Relaxed structures from a DFT study of W(CO)6 adsorbed on bare RuAl(110)

They can include metastable forms and reference structures, such as a clean host or a free molecule. Learned potentials proposed many of the starting structures, and made any amorphous part.

A slab (Al32C6O6Ru32W), relaxed in r2SCAN+rVV10 with the first 32 atoms held:
77
Lattice="11.9071 0 0 -5.9535 8.4196 0 0 0 27" pbc="T T F"
Al 1.488 0 5
Al 4.465 0 5
Al 7.442 0 5
Al 10.419 0 5
Ru 0 2.105 5
Ru 2.977 2.105 5
Ru 5.954 2.105 5
Ru 8.93 2.105 5
Al -1.488 4.21 5
Al 1.488 4.21 5
Al 4.465 4.21 5
Al 7.442 4.21 5
Ru -2.977 6.315 5
Ru 0 6.315 5
Ru 2.977 6.315 5
Ru 5.954 6.315 5
Ru 0 0 7.105
Ru 2.977 0 7.105
Ru 5.954 0 7.105
Ru 8.93 0 7.105
Al -1.488 2.105 7.105
Al 1.488 2.105 7.105
Al 4.465 2.105 7.105
Al 7.442 2.105 7.105
Ru -2.977 4.21 7.105
Ru 0 4.21 7.105
Ru 2.977 4.21 7.105
Ru 5.954 4.21 7.105
Al -4.465 6.315 7.105
Al -1.488 6.315 7.105
Al 1.488 6.315 7.105
Al 4.465 6.315 7.105
Al 1.481 0.006 9.209
Al 10.411 0.01 9.2
Ru -0.005 2.095 9.198
Ru 2.971 2.1 9.193
Ru 5.96 2.112 9.19
Ru 8.931 2.094 9.209
Al -1.508 4.208 9.212
Al 1.485 4.211 9.188
Al 4.465 4.193 9.214
Al 7.472 4.192 9.195
Ru -2.981 6.321 9.181
Ru 0.001 6.311 9.175
Ru 2.979 6.311 9.181
Ru 5.947 6.314 9.207
Al -1.48 8.416 9.203
Al 1.498 8.416 9.22
Al 4.488 2.056 11.236
Al 1.456 2.156 11.247
Al -1.495 6.334 11.25
Al 4.419 6.329 11.191
Al 7.472 6.268 11.188
Ru 2.943 0.017 11.346
Al 7.426 2.096 11.275
Al -1.465 2.159 11.252
Ru 2.981 4.19 11.344
Ru 0.004 4.252 11.26
Al 1.504 6.329 11.257
Ru 0.013 8.407 11.277
Ru 9.003 0.015 11.421
Ru 5.9 4.208 11.429
Ru 8.907 4.191 11.381
Ru 0.02 0.011 11.53
C 4.615 4.663 12.839
C -4.482 7.949 12.839
C 4.365 7.714 13.003
O 3.618 4.2 13.416
O 2.416 0.026 13.468
O 3.474 8.371 13.545
W 5.988 6.336 13.58
O 8.635 4.591 13.718
C 7.646 5.227 13.683
C 6.253 7.624 15.114
C 5.321 5.331 15.203
O -5.548 8.325 16.009
O 5.004 4.795 16.16

A slab (Al32C6O6Ru32W), relaxed in r2SCAN+rVV10 with the first 32 atoms held:
77
Lattice="11.9071 0 0 -5.9535 8.4196 0 0 0 27" pbc="T T F"
Al 1.488 0 5
Al 4.465 0 5
Al 7.442 0 5
Al 10.419 0 5
Ru 0 2.105 5
Ru 2.977 2.105 5
Ru 5.954 2.105 5
Ru 8.93 2.105 5
Al -1.488 4.21 5
Al 1.488 4.21 5
Al 4.465 4.21 5
Al 7.442 4.21 5
Ru -2.977 6.315 5
Ru 0 6.315 5
Ru 2.977 6.315 5
Ru 5.954 6.315 5
Ru 0 0 7.105
Ru 2.977 0 7.105
Ru 5.954 0 7.105
Ru 8.93 0 7.105
Al -1.488 2.105 7.105
Al 1.488 2.105 7.105
Al 4.465 2.105 7.105
Al 7.442 2.105 7.105
Ru -2.977 4.21 7.105
Ru 0 4.21 7.105
Ru 2.977 4.21 7.105
Ru 5.954 4.21 7.105
Al -4.465 6.315 7.105
Al -1.488 6.315 7.105
Al 1.488 6.315 7.105
Al 4.465 6.315 7.105
Al 1.494 0.002 9.227
Al 4.482 0.009 9.173
Al 10.407 0.013 9.187
Ru 0.005 2.103 9.197
Ru 2.984 2.087 9.195
Ru 5.972 2.106 9.236
Ru 8.9 2.13 9.228
Al -1.467 4.199 9.167
Al 1.498 4.21 9.204
Al 4.458 4.209 9.187
Al 7.422 4.214 9.186
Ru -2.967 6.307 9.218
Ru 0.001 6.305 9.186
Ru 2.978 6.317 9.179
Ru 5.936 6.325 9.174
Al 1.494 8.416 9.192
Al 10.401 2.068 11.235
Al 7.365 6.315 11.17
Ru 5.959 0.033 11.273
Al 1.529 2.135 11.251
Al 4.435 2.09 11.295
Ru 2.999 4.217 11.277
Ru 6.003 4.253 11.332
Al 1.491 6.314 11.258
Al 4.472 6.312 11.268
Al -1.422 6.403 11.263
Ru 2.979 8.409 11.286
Ru -0.004 0.04 11.363
Ru -2.919 4.237 11.404
Ru -0.027 4.195 11.361
Al 7.451 2.074 11.455
Ru -3.015 8.365 11.465
C 7.484 4.364 12.74
C -1.433 4.847 12.853
C -4.276 7.948 12.906
O 6.999 3.22 13.149
O 0.683 0.065 13.421
O -0.529 4.234 13.451
W -3.149 6.023 13.592
C -1.917 7.317 14.548
C 7.131 6.247 14.766
C -2.745 4.725 15.081
O -1.195 7.994 15.123
O 6.193 6.288 15.414
O -2.524 4.025 15.953

A slab (Al32C6O6Ru32W), relaxed in r2SCAN+rVV10 with the first 32 atoms held:
77
Lattice="11.9071 0 0 -5.9535 8.4196 0 0 0 27" pbc="T T F"
Al 1.488 0 5
Al 4.465 0 5
Al 7.442 0 5
Al 10.419 0 5
Ru 0 2.105 5
Ru 2.977 2.105 5
Ru 5.954 2.105 5
Ru 8.93 2.105 5
Al -1.488 4.21 5
Al 1.488 4.21 5
Al 4.465 4.21 5
Al 7.442 4.21 5
Ru -2.977 6.315 5
Ru 0 6.315 5
Ru 2.977 6.315 5
Ru 5.954 6.315 5
Ru 0 0 7.105
Ru 2.977 0 7.105
Ru 5.954 0 7.105
Ru 8.93 0 7.105
Al -1.488 2.105 7.105
Al 1.488 2.105 7.105
Al 4.465 2.105 7.105
Al 7.442 2.105 7.105
Ru -2.977 4.21 7.105
Ru 0 4.21 7.105
Ru 2.977 4.21 7.105
Ru 5.954 4.21 7.105
Al -4.465 6.315 7.105
Al -1.488 6.315 7.105
Al 1.488 6.315 7.105
Al 4.465 6.315 7.105
Al 10.418 0.025 9.134
Ru 2.935 6.311 9.142
Ru 6.004 6.32 9.131
Al 1.488 0.028 9.239
Al 7.448 0.011 9.244
Ru -0.016 2.111 9.2
Ru 2.997 2.102 9.235
Ru 5.946 2.091 9.229
Ru 8.934 2.096 9.216
Al -1.498 4.225 9.198
Al 1.488 4.199 9.199
Al 4.471 4.186 9.222
Al 7.46 4.184 9.171
Ru -2.997 6.326 9.198
Ru 0.01 6.321 9.195
Al -1.49 8.405 9.21
Al 4.473 6.376 10.922
Al 1.467 2.173 11.209
Al 7.451 2.13 11.261
Al -1.503 2.151 11.303
Ru -0.012 4.237 11.291
Ru 8.896 4.237 11.294
Al 1.551 6.247 11.278
Al -1.504 6.306 11.284
Al 7.369 6.307 11.319
Al 4.487 2.018 11.373
Ru 3.068 4.278 11.395
Ru 5.96 4.259 11.399
Ru -3 8.376 11.372
Ru 0.048 8.369 11.393
Ru 11.879 0.026 11.49
Ru 3.048 8.388 11.507
C 1.361 0.122 12.815
C 1.619 8.391 12.816
C 4.576 4.045 12.854
O 4.02 2.89 13.076
W 4.718 6.096 13.351
O 1.938 0.199 13.844
O 1.156 8.389 13.904
C 4.522 7.908 14.293
C 6.336 5.86 14.481
C 3.328 5.508 14.653
O 10.371 0.414 14.962
O 7.268 5.709 15.134
O 2.529 5.145 15.387

A slab (Al32C6O6Ru32W), relaxed in r2SCAN+rVV10 with the first 32 atoms held:
77
Lattice="11.9071 0 0 -5.9535 8.4196 0 0 0 27" pbc="T T F"
Al 1.488 0 5
Al 4.465 0 5
Al 7.442 0 5
Al 10.419 0 5
Ru 0 2.105 5
Ru 2.977 2.105 5
Ru 5.954 2.105 5
Ru 8.93 2.105 5
Al -1.488 4.21 5
Al 1.488 4.21 5
Al 4.465 4.21 5
Al 7.442 4.21 5
Ru -2.977 6.315 5
Ru 0 6.315 5
Ru 2.977 6.315 5
Ru 5.954 6.315 5
Ru 0 0 7.105
Ru 2.977 0 7.105
Ru 5.954 0 7.105
Ru 8.93 0 7.105
Al -1.488 2.105 7.105
Al 1.488 2.105 7.105
Al 4.465 2.105 7.105
Al 7.442 2.105 7.105
Ru -2.977 4.21 7.105
Ru 0 4.21 7.105
Ru 2.977 4.21 7.105
Ru 5.954 4.21 7.105
Al -4.465 6.315 7.105
Al -1.488 6.315 7.105
Al 1.488 6.315 7.105
Al 4.465 6.315 7.105
Al 7.435 0.002 9.227
Ru -0.009 2.098 9.187
Ru 2.982 2.099 9.195
Ru 5.953 2.11 9.19
Ru 8.93 2.092 9.198
Al -1.5 4.199 9.176
Al 1.503 4.212 9.211
Al 4.448 4.221 9.185
Al 7.458 4.21 9.18
Ru -2.959 6.323 9.203
Ru -0.01 6.318 9.21
Ru 2.971 6.318 9.204
Ru 5.953 6.31 9.193
Al -4.482 8.41 9.211
Al -1.468 8.417 9.17
Al 4.464 8.414 9.241
Al 1.495 2.162 11.191
Al 4.492 2.154 11.242
Ru 5.947 4.285 11.235
Al 1.438 6.25 11.248
Al 10.433 2.038 11.315
Al 7.416 2.162 11.254
Ru 8.94 4.183 11.269
Al -4.413 6.29 11.253
Al -1.453 6.306 11.326
Al 4.466 6.407 11.292
Ru 8.875 0.008 11.356
Ru -0.038 4.167 11.392
Ru 3.036 4.27 11.353
Ru -5.875 8.406 11.375
Ru -2.96 8.409 11.354
Ru 5.955 0.031 11.515
C 1.252 8.226 12.905
C 2.124 0.263 13.108
C -0.022 4.404 13.251
O 0.961 0.152 13.465
W 4.133 0.851 13.639
O 3.133 3.773 13.582
C 3.557 2.662 13.68
O 1.986 8.104 13.821
O -0.005 4.541 14.394
C 5.718 1.388 14.8
C 3.221 0.555 15.4
O 6.533 1.758 15.513
O 2.662 0.393 16.385

A slab (Al32C6O6Ru32W), relaxed in r2SCAN+rVV10 with the first 32 atoms held:
77
Lattice="11.9071 0 0 -5.9535 8.4196 0 0 0 27" pbc="T T F"
Al 1.488 0 5
Al 4.465 0 5
Al 7.442 0 5
Al 10.419 0 5
Ru 0 2.105 5
Ru 2.977 2.105 5
Ru 5.954 2.105 5
Ru 8.93 2.105 5
Al -1.488 4.21 5
Al 1.488 4.21 5
Al 4.465 4.21 5
Al 7.442 4.21 5
Ru -2.977 6.315 5
Ru 0 6.315 5
Ru 2.977 6.315 5
Ru 5.954 6.315 5
Ru 0 0 7.105
Ru 2.977 0 7.105
Ru 5.954 0 7.105
Ru 8.93 0 7.105
Al -1.488 2.105 7.105
Al 1.488 2.105 7.105
Al 4.465 2.105 7.105
Al 7.442 2.105 7.105
Ru -2.977 4.21 7.105
Ru 0 4.21 7.105
Ru 2.977 4.21 7.105
Ru 5.954 4.21 7.105
Al -4.465 6.315 7.105
Al -1.488 6.315 7.105
Al 1.488 6.315 7.105
Al 4.465 6.315 7.105
Al 4.446 0.001 9.194
Al 7.473 0.002 9.211
Al 10.417 0.011 9.198
Ru 0.018 2.104 9.214
Ru 2.973 2.107 9.196
Ru 5.953 2.09 9.179
Ru 8.918 2.112 9.177
Al -1.476 4.22 9.206
Al 1.48 4.221 9.212
Al 4.479 4.2 9.178
Al 7.425 4.213 9.192
Ru -2.979 6.312 9.181
Ru 0.008 6.335 9.21
Ru 2.992 6.311 9.204
Ru 5.939 6.329 9.187
Al -4.444 8.417 9.225
Ru 5.951 0.019 11.243
Al 10.35 2.156 11.178
Al 7.407 6.284 11.23
Al 4.455 2.076 11.27
Al 7.437 2.12 11.268
Al 1.503 2.199 11.29
Ru 3.048 4.225 11.268
Ru 5.92 4.197 11.288
Ru 8.891 4.256 11.274
Al -1.497 6.327 11.258
Al 1.526 6.32 11.255
Al 4.481 6.382 11.301
Ru 0.079 0.007 11.409
Ru -2.973 8.403 11.382
Ru 8.918 0.04 11.529
Ru -0.001 4.24 11.505
C 1.214 0.303 13.064
C 0.07 4.978 13.222
C 2.473 8.229 13.322
W -0.477 1.519 13.494
O -3.657 8.322 13.465
C -1.9 2.828 14.168
O 0.103 5.413 14.291
O 2.089 8.094 14.401
C 0.926 2.39 14.581
O 9.21 3.553 14.562
C 11.003 0.291 15.004
O 1.784 2.847 15.192
O 4.845 7.984 15.865

A slab (Al32C6O6Ru32W), relaxed in rev-vdW-DF2 with the first 32 atoms held:
77
Lattice="11.9714 0 0 -5.9857 8.465 0 0 0 27.1458" pbc="T T F"
Al 1.496 0 5.027
Al 4.489 0 5.027
Al 7.482 0 5.027
Al 10.475 0 5.027
Ru 0 2.116 5.027
Ru 2.993 2.116 5.027
Ru 5.986 2.116 5.027
Ru 8.978 2.116 5.027
Al -1.496 4.233 5.027
Al 1.496 4.233 5.027
Al 4.489 4.233 5.027
Al 7.482 4.233 5.027
Ru -2.993 6.349 5.027
Ru 0 6.349 5.027
Ru 2.993 6.349 5.027
Ru 5.986 6.349 5.027
Ru 0 0 7.143
Ru 2.993 0 7.143
Ru 5.986 0 7.143
Ru 8.978 0 7.143
Al -1.496 2.116 7.143
Al 1.496 2.116 7.143
Al 4.489 2.116 7.143
Al 7.482 2.116 7.143
Ru -2.993 4.233 7.143
Ru 0 4.233 7.143
Ru 2.993 4.233 7.143
Ru 5.986 4.233 7.143
Al -4.489 6.349 7.143
Al -1.496 6.349 7.143
Al 1.496 6.349 7.143
Al 4.489 6.349 7.143
Al 4.489 0 9.248
Al 10.47 0.004 9.249
Ru -0.003 2.097 9.244
Ru 2.988 2.111 9.244
Ru 5.994 2.126 9.243
Ru 8.978 2.099 9.248
Al -1.499 4.232 9.23
Al 1.491 4.231 9.236
Al 7.502 4.22 9.222
Ru 2.99 6.344 9.228
Ru -2.997 6.36 9.232
Ru 0 6.352 9.226
Al 1.488 0.002 9.262
Al 4.494 4.22 9.267
Ru 5.986 6.354 9.268
Al 1.505 8.462 9.257
Al 4.516 2.072 11.322
Al -1.459 2.153 11.325
Al 1.462 2.169 11.329
Ru 8.986 4.195 11.322
Ru -0.012 4.27 11.314
Al 7.535 6.263 11.311
Al -1.509 6.364 11.345
Al 1.505 6.354 11.342
Al 4.433 6.364 11.255
Ru 0.011 8.453 11.311
Ru 2.95 0.018 11.401
Ru 9.027 0.023 11.445
Al 7.459 2.126 11.38
Ru 2.999 4.207 11.387
Ru 5.942 4.252 11.498
Ru 0.009 0.011 11.584
C 4.693 4.671 12.947
C -4.494 7.928 12.909
C 4.364 7.813 13.025
O 2.434 0.026 13.516
O 3.658 4.203 13.466
O 9.451 0.007 13.581
W 5.96 6.465 13.687
C 7.566 5.399 14.333
O 8.496 4.843 14.735
C 6.177 7.873 15.122
C 4.958 5.697 15.277
O 0.267 0.189 15.963
O 4.427 5.32 16.224

A slab (Al32C6O6Ru32W), relaxed in vdW-DF2 with the first 32 atoms held:
77
Lattice="12.2309 0 0 -6.1155 8.6486 0 0 0 27.7344" pbc="T T F"
Al 1.528 0 5.136
Al 4.586 0 5.136
Al 7.644 0 5.136
Al 10.702 0 5.136
Ru 0 2.162 5.136
Ru 3.058 2.162 5.136
Ru 6.116 2.162 5.136
Ru 9.173 2.162 5.136
Al -1.529 4.324 5.136
Al 1.529 4.324 5.136
Al 4.586 4.324 5.136
Al 7.644 4.324 5.136
Ru -3.058 6.487 5.136
Ru 0 6.487 5.136
Ru 3.058 6.487 5.136
Ru 6.116 6.487 5.136
Ru 0 0 7.298
Ru 3.058 0 7.298
Ru 6.116 0 7.298
Ru 9.173 0 7.298
Al -1.528 2.162 7.298
Al 1.529 2.162 7.298
Al 4.586 2.162 7.298
Al 7.644 2.162 7.298
Ru -3.058 4.324 7.298
Ru 0 4.324 7.298
Ru 3.058 4.324 7.298
Ru 6.116 4.324 7.298
Al -4.586 6.487 7.298
Al -1.528 6.487 7.298
Al 1.529 6.487 7.298
Al 4.586 6.487 7.298
Al 7.675 0.001 9.429
Ru -0.003 2.134 9.436
Ru 3.057 2.163 9.418
Ru 9.186 2.167 9.42
Al -1.513 4.329 9.422
Al 1.517 4.33 9.428
Al 4.603 4.322 9.445
Ru -3.064 6.487 9.437
Ru -0.003 6.5 9.421
Ru 3.068 6.489 9.445
Al -1.552 8.646 9.432
Al 10.691 0 9.458
Ru 6.113 2.154 9.452
Al 7.627 4.317 9.456
Ru 6.117 6.482 9.49
Al -4.581 8.645 9.489
Al 1.506 2.218 11.541
Al 7.666 2.158 11.528
Ru 3.042 4.302 11.55
Ru 0.005 8.608 11.519
Ru 3.084 0.005 11.646
Ru 9.161 0.039 11.619
Al -1.489 2.139 11.586
Al 4.561 2.145 11.564
Ru -3 4.292 11.55
Ru -0.02 4.347 11.58
Al 7.651 6.372 11.575
Al -1.55 6.492 11.602
Al 1.532 6.46 11.57
Al 4.577 6.453 11.611
Ru 0.098 0.006 11.787
Ru 6.102 4.285 11.862
C -4.891 8.398 13.453
C 6.274 3.422 13.561
O 2.31 0.153 13.854
C 4.043 7.849 14.041
W 5.84 6.863 14.216
O 3.023 8.43 14.157
O 6.405 2.893 14.594
C 7.615 5.914 14.852
O -3.665 5.443 15.302
C 4.765 5.434 15.252
O 4.125 4.689 15.859
C 5.984 8.001 15.889
O 12.185 0.021 16.829

A slab (Al32C6O6Ru32W), relaxed in rev-vdW-DF2 with the first 32 atoms held:
77
Lattice="11.9714 0 0 -5.9857 8.465 0 0 0 27.1458" pbc="T T F"
Al 1.496 0 5.027
Al 4.489 0 5.027
Al 7.482 0 5.027
Al 10.475 0 5.027
Ru 0 2.116 5.027
Ru 2.993 2.116 5.027
Ru 5.986 2.116 5.027
Ru 8.978 2.116 5.027
Al -1.496 4.233 5.027
Al 1.496 4.233 5.027
Al 4.489 4.233 5.027
Al 7.482 4.233 5.027
Ru -2.993 6.349 5.027
Ru 0 6.349 5.027
Ru 2.993 6.349 5.027
Ru 5.986 6.349 5.027
Ru 0 0 7.143
Ru 2.993 0 7.143
Ru 5.986 0 7.143
Ru 8.978 0 7.143
Al -1.496 2.116 7.143
Al 1.496 2.116 7.143
Al 4.489 2.116 7.143
Al 7.482 2.116 7.143
Ru -2.993 4.233 7.143
Ru 0 4.233 7.143
Ru 2.993 4.233 7.143
Ru 5.986 4.233 7.143
Al -4.489 6.349 7.143
Al -1.496 6.349 7.143
Al 1.496 6.349 7.143
Al 4.489 6.349 7.143
Ru -0.012 2.109 9.233
Ru 2.999 2.107 9.242
Ru 5.988 2.118 9.237
Ru 8.978 2.103 9.246
Al -1.505 4.223 9.219
Al 4.47 4.24 9.226
Al 7.5 4.234 9.221
Ru 5.984 6.344 9.242
Al -1.473 8.462 9.223
Al 7.474 -0.001 9.275
Al 1.507 4.232 9.259
Ru 2.988 6.348 9.252
Ru -2.976 6.361 9.251
Ru -0.01 6.352 9.259
Al -4.505 8.456 9.254
Al 4.489 8.457 9.286
Al 1.498 2.178 11.257
Al 4.521 2.165 11.309
Al 7.458 2.182 11.333
Ru 8.991 4.207 11.308
Ru 5.979 4.311 11.275
Al -4.434 6.321 11.335
Al 1.447 6.272 11.317
Ru 8.913 0.009 11.405
Al 10.488 2.046 11.395
Ru -0.048 4.189 11.447
Ru 3.054 4.29 11.394
Al -1.46 6.346 11.406
Al 4.487 6.441 11.38
Ru -5.909 8.449 11.414
Ru -2.978 8.454 11.405
Ru 5.989 0.031 11.571
C 1.298 8.236 12.95
C 2.147 0.263 13.18
C -0.038 4.38 13.323
O 0.969 0.16 13.521
O 3.147 3.771 13.643
W 4.16 0.836 13.698
C 3.573 2.653 13.748
O 1.969 8.079 13.919
O -0.025 4.485 14.478
C 5.768 1.412 14.822
C 3.294 0.524 15.49
O 6.596 1.815 15.515
O 2.765 0.352 16.5

A slab (Al32C6O6Ru32W), relaxed in vdW-DF2 with the first 32 atoms held:
77
Lattice="12.2309 0 0 -6.1155 8.6486 0 0 0 27.7344" pbc="T T F"
Al 1.528 0 5.136
Al 4.586 0 5.136
Al 7.644 0 5.136
Al 10.702 0 5.136
Ru 0 2.162 5.136
Ru 3.058 2.162 5.136
Ru 6.116 2.162 5.136
Ru 9.173 2.162 5.136
Al -1.529 4.324 5.136
Al 1.529 4.324 5.136
Al 4.586 4.324 5.136
Al 7.644 4.324 5.136
Ru -3.058 6.487 5.136
Ru 0 6.487 5.136
Ru 3.058 6.487 5.136
Ru 6.116 6.487 5.136
Ru 0 0 7.298
Ru 3.058 0 7.298
Ru 6.116 0 7.298
Ru 9.173 0 7.298
Al -1.528 2.162 7.298
Al 1.529 2.162 7.298
Al 4.586 2.162 7.298
Al 7.644 2.162 7.298
Ru -3.058 4.324 7.298
Ru 0 4.324 7.298
Ru 3.058 4.324 7.298
Ru 6.116 4.324 7.298
Al -4.586 6.487 7.298
Al -1.528 6.487 7.298
Al 1.529 6.487 7.298
Al 4.586 6.487 7.298
Ru 9.171 2.147 9.436
Ru -0.016 2.166 9.42
Ru 3.063 2.151 9.443
Al -1.545 4.32 9.422
Al 4.572 4.33 9.436
Al 7.658 4.32 9.421
Ru -3.047 6.513 9.448
Ru 3.059 6.49 9.436
Ru 6.116 6.482 9.434
Al -1.509 8.646 9.444
Ru 6.116 2.144 9.457
Al 1.538 4.331 9.455
Ru -0.007 6.491 9.462
Al -4.604 8.644 9.477
Al 1.509 8.646 9.452
Al 4.61 8.641 9.465
Al 1.506 2.232 11.467
Ru 6.123 4.374 11.535
Al 10.717 2.099 11.624
Al 4.61 2.204 11.553
Al 7.64 2.167 11.603
Ru 9.169 4.291 11.553
Ru 3.087 4.396 11.615
Al 1.491 6.444 11.555
Al -4.542 6.456 11.564
Al -1.516 6.483 11.598
Al 4.598 6.549 11.624
Ru 3.038 8.644 11.55
Ru 3.061 0.004 11.728
Ru -0.055 4.287 11.725
Ru -6.06 8.63 11.683
Ru 6.126 0.003 11.933
C 2.216 0.294 13.576
C -0.07 4.41 13.648
C 0.603 8.037 13.644
O 1.051 0.166 13.917
W 4.245 0.965 14.097
O 3.117 3.887 14.083
C 3.541 2.779 14.189
O 1.056 7.61 14.635
O -0.084 4.469 14.806
C 5.882 1.709 15.146
O 6.745 2.17 15.759
C 3.502 0.488 15.949
O 3.063 0.189 16.974
